Computed properties of Mg4NiPtS8 (C2/m)

Mg4NiPtS8 was built from Mg2NiO4 (Imma; itself a constructed crystal) by replacing O by S, then replacing 50% of the Ni by Pt in an ordered pattern.

r2SCAN: meta-GGA DFT (VASP), gave the structure
PBEsol: plane-wave DFT (VASP), relaxed for itself
MACE-MPA-0: machine-learned potential, relaxed for itself
MS2: meta-GGA DFT (VASP), at the r2SCAN geometry

Computing times, on virtual CPUs of a shared AMD EPYC server
Method | k-points | One run
r2SCAN (VASP) | 6×6×6 | not given
r2SCAN (GPAW) | 6×6×6 | 23 min on 8 CPUs
PBEsol (VASP) | 6×6×6 | not given
MS2 (VASP) | 6×6×6 | not given
v2-sregTM (VASP) | 6×6×6 | not given
MACE-MPA-0 | n/a | under 1 s on 1 CPU
PBEsol+DMFT (w2dynamics) | 6×6×6 | not given
One run is the wall time to compute the 14-atom cell from scratch, at fixed geometry with those k-points, plus any analysis of its bands, orbitals and charges, which differs between methods. DMFT's k-points and times are for primitive cells, which can have fewer atoms, and one run covers its bands and all the iterations of its loop.

The properties listed below are for a state with no moment on Ni. The formation energy's elemental references include the S8 molecule. The density of states is a broadened average over interpolated bands, and can be 20% or more from the value at the Fermi level itself.

Property | Method and value
Formation energy (eV/atom) | r2SCAN gives −0.968, PBEsol gives −0.831, MACE-MPA-0 gives −0.776
Volume per atom (Å³) | r2SCAN gives 19.37, PBEsol gives 19.08, MACE-MPA-0 gives 20.24
Bulk modulus (GPa) | MACE-MPA-0 gives 57
Density of states within 0.4 eV of E_F (states/eV per atom) | r2SCAN gives 0.33, PBEsol gives 0.36, MS2 gives 0.28

It has no band gap in r2SCAN, and the states at the Fermi level are mainly S p and Ni d. Dynamical mean-field theory (PBEsol+DMFT in w2dynamics; U = 8.5 eV and J = 0.93 eV on Ni d; a static U of 3 eV on S p) describes the paramagnet at 600 K. Such results depend on U and J, and some true Mott insulators stay metals. The paramagnet is a Fermi liquid. It has a mass enhancement of 1.1 and no large unscreened d moment.

At 0 K, MACE-MPA-0 finds no imaginary vibration at the zone centre.

Monoclinic, C2/m (No. 12), with a = 12.678 Å, b = 7.111 Å, c = 7.297 Å, β = 124.5°
S 8j (0.4969, 0.218, 0.243), 4i (0.2717, 0, 0.258), 4i (0.7197, 0, 0.206)
Mg 4e (1/4, 1/4, 0), 4i (0.1445, 0, 0.401)
Pt 2d (0, 1/2, 1/2)
Ni 2b (0, 1/2, 0)